Relaxed structures: CsNaPH

Hydrostatic pressure was applied to CsNaPH. The atoms and the lattice relaxed at each pressure.

CsNaPH (P3m1), relaxed in PBEsol+D4 (our DFT code):
{"group": "P3m1", "cell": {"a": 5.045, "c": 4.64}, "sites": [["Cs", "1b", "1/3", "2/3", 0.9939], ["H", "1a", 0, 0, 0.8033], ["Na", "1c", "2/3", "1/3", 0.4878], ["P", "1a", 0, 0, 0.4897]]}

CsNaPH (P3m1), relaxed in SG4 (VASP):
{"group": "P3m1", "cell": {"a": 5.087, "c": 4.714}, "sites": [["Cs", "1b", "1/3", "2/3", 0.9956], ["H", "1a", 0, 0, 0.7985], ["Na", "1c", "2/3", "1/3", 0.4898], ["P", "1a", 0, 0, 0.4909]]}

CsNaPH (P3m1), relaxed in r2SCAN+D4 (our DFT code):
{"group": "P3m1", "cell": {"a": 5.087, "c": 4.849}, "sites": [["Cs", "1b", "1/3", "2/3", 0.9992], ["H", "1a", 0, 0, 0.7902], ["Na", "1c", "2/3", "1/3", 0.4922], ["P", "1a", 0, 0, 0.4932]]}

CsNaPH (P3m1), relaxed in optB88-vdW (SIESTA):
{"group": "P3m1", "cell": {"a": 5.105, "c": 4.782}, "sites": [["Cs", "1b", "1/3", "2/3", 0.9966], ["H", "1a", 0, 0, 0.7985], ["Na", "1c", "2/3", "1/3", 0.4899], ["P", "1a", 0, 0, 0.4897]]}

CsNaPH (P3m1), at 1 GPa, relaxed in r2SCAN (our DFT code):
{"group": "P3m1", "cell": {"a": 5.043, "c": 4.729}, "sites": [["Cs", "1b", "1/3", "2/3", 0.9963], ["H", "1a", 0, 0, 0.7965], ["Na", "1c", "2/3", "1/3", 0.4894], ["P", "1a", 0, 0, 0.4925]]}

CsNaPH (P3m1), at 1 GPa, relaxed in PBEsol (VASP):
{"group": "P3m1", "cell": {"a": 5.023, "c": 4.542}, "sites": [["Cs", "1b", "1/3", "2/3", 0.9913], ["H", "1a", 0, 0, 0.809], ["Na", "1c", "2/3", "1/3", 0.4853], ["P", "1a", 0, 0, 0.4892]]}

CsNaPH (P3m1), at 1 GPa, relaxed in PBEsol+D4 (our DFT code):
{"group": "P3m1", "cell": {"a": 4.994, "c": 4.479}, "sites": [["Cs", "1b", "1/3", "2/3", 0.9895], ["H", "1a", 0, 0, 0.8133], ["Na", "1c", "2/3", "1/3", 0.4835], ["P", "1a", 0, 0, 0.4886]]}

CsNaPH (P3m1), at 1 GPa, relaxed in SG4 (VASP):
{"group": "P3m1", "cell": {"a": 5.03, "c": 4.533}, "sites": [["Cs", "1b", "1/3", "2/3", 0.9908], ["H", "1a", 0, 0, 0.8093], ["Na", "1c", "2/3", "1/3", 0.4851], ["P", "1a", 0, 0, 0.4896]]}

CsNaPH (P3m1), at 1 GPa, relaxed in r2SCAN+D4 (our DFT code):
{"group": "P3m1", "cell": {"a": 5.027, "c": 4.699}, "sites": [["Cs", "1b", "1/3", "2/3", 0.9958], ["H", "1a", 0, 0, 0.7981], ["Na", "1c", "2/3", "1/3", 0.4889], ["P", "1a", 0, 0, 0.492]]}

CsNaPH (P3m1), at 1 GPa, relaxed in optB88-vdW (SIESTA):
{"group": "P3m1", "cell": {"a": 5.044, "c": 4.644}, "sites": [["Cs", "1b", "1/3", "2/3", 0.9934], ["H", "1a", 0, 0, 0.8057], ["Na", "1c", "2/3", "1/3", 0.4875], ["P", "1a", 0, 0, 0.4883]]}

CsNaPH (P3m1), at 2 GPa, relaxed in r2SCAN (our DFT code):
{"group": "P3m1", "cell": {"a": 4.995, "c": 4.6}, "sites": [["Cs", "1b", "1/3", "2/3", 0.9935], ["H", "1a", 0, 0, 0.8036], ["Na", "1c", "2/3", "1/3", 0.4864], ["P", "1a", 0, 0, 0.4914]]}

CsNaPH (P3m1), at 2 GPa, relaxed in PBEsol (VASP):
{"group": "P3m1", "cell": {"a": 4.982, "c": 4.403}, "sites": [["Cs", "1b", "1/3", "2/3", 0.9877], ["H", "1a", 0, 0, 0.8177], ["Na", "1c", "2/3", "1/3", 0.4814], ["P", "1a", 0, 0, 0.488]]}

CsNaPH (P3m1), at 2 GPa, relaxed in PBEsol+D4 (our DFT code):
{"group": "P3m1", "cell": {"a": 4.956, "c": 4.344}, "sites": [["Cs", "1b", "1/3", "2/3", 0.9858], ["H", "1a", 0, 0, 0.8222], ["Na", "1c", "2/3", "1/3", 0.4793], ["P", "1a", 0, 0, 0.4875]]}

CsNaPH (P3m1), at 2 GPa, relaxed in SG4 (VASP):
{"group": "P3m1", "cell": {"a": 4.99, "c": 4.383}, "sites": [["Cs", "1b", "1/3", "2/3", 0.9869], ["H", "1a", 0, 0, 0.8191], ["Na", "1c", "2/3", "1/3", 0.4804], ["P", "1a", 0, 0, 0.4885]]}

CsNaPH (P3m1), at 2 GPa, relaxed in r2SCAN+D4 (our DFT code):
{"group": "P3m1", "cell": {"a": 4.981, "c": 4.573}, "sites": [["Cs", "1b", "1/3", "2/3", 0.9929], ["H", "1a", 0, 0, 0.8051], ["Na", "1c", "2/3", "1/3", 0.4858], ["P", "1a", 0, 0, 0.491]]}

CsNaPH (P3m1), at 2 GPa, relaxed in optB88-vdW (SIESTA):
{"group": "P3m1", "cell": {"a": 4.999, "c": 4.523}, "sites": [["Cs", "1b", "1/3", "2/3", 0.9905], ["H", "1a", 0, 0, 0.8125], ["Na", "1c", "2/3", "1/3", 0.4846], ["P", "1a", 0, 0, 0.4872]]}

CsNaPH (P3m1), at 3 GPa, relaxed in r2SCAN (our DFT code):
{"group": "P3m1", "cell": {"a": 4.957, "c": 4.489}, "sites": [["Cs", "1b", "1/3", "2/3", 0.9909], ["H", "1a", 0, 0, 0.8101], ["Na", "1c", "2/3", "1/3", 0.4834], ["P", "1a", 0, 0, 0.4905]]}

CsNaPH (P3m1), at 3 GPa, relaxed in PBEsol (VASP):
{"group": "P3m1", "cell": {"a": 4.95, "c": 4.284}, "sites": [["Cs", "1b", "1/3", "2/3", 0.9844], ["H", "1a", 0, 0, 0.8258], ["Na", "1c", "2/3", "1/3", 0.4776], ["P", "1a", 0, 0, 0.487]]}

CsNaPH (P3m1), at 3 GPa, relaxed in PBEsol+D4 (our DFT code):
{"group": "P3m1", "cell": {"a": 4.925, "c": 4.228}, "sites": [["Cs", "1b", "1/3", "2/3", 0.9825], ["H", "1a", 0, 0, 0.8304], ["Na", "1c", "2/3", "1/3", 0.4752], ["P", "1a", 0, 0, 0.4866]]}

CsNaPH (P3m1), at 3 GPa, relaxed in SG4 (VASP):
{"group": "P3m1", "cell": {"a": 4.957, "c": 4.258}, "sites": [["Cs", "1b", "1/3", "2/3", 0.9833], ["H", "1a", 0, 0, 0.8276], ["Na", "1c", "2/3", "1/3", 0.4765], ["P", "1a", 0, 0, 0.4873]]}

CsNaPH (P3m1), at 3 GPa, relaxed in r2SCAN+D4 (our DFT code):
{"group": "P3m1", "cell": {"a": 4.944, "c": 4.464}, "sites": [["Cs", "1b", "1/3", "2/3", 0.9903], ["H", "1a", 0, 0, 0.8116], ["Na", "1c", "2/3", "1/3", 0.4828], ["P", "1a", 0, 0, 0.4901]]}

CsNaPH (P3m1), at 3 GPa, relaxed in optB88-vdW (SIESTA):
{"group": "P3m1", "cell": {"a": 4.96, "c": 4.421}, "sites": [["Cs", "1b", "1/3", "2/3", 0.9878], ["H", "1a", 0, 0, 0.8188], ["Na", "1c", "2/3", "1/3", 0.4817], ["P", "1a", 0, 0, 0.4864]]}
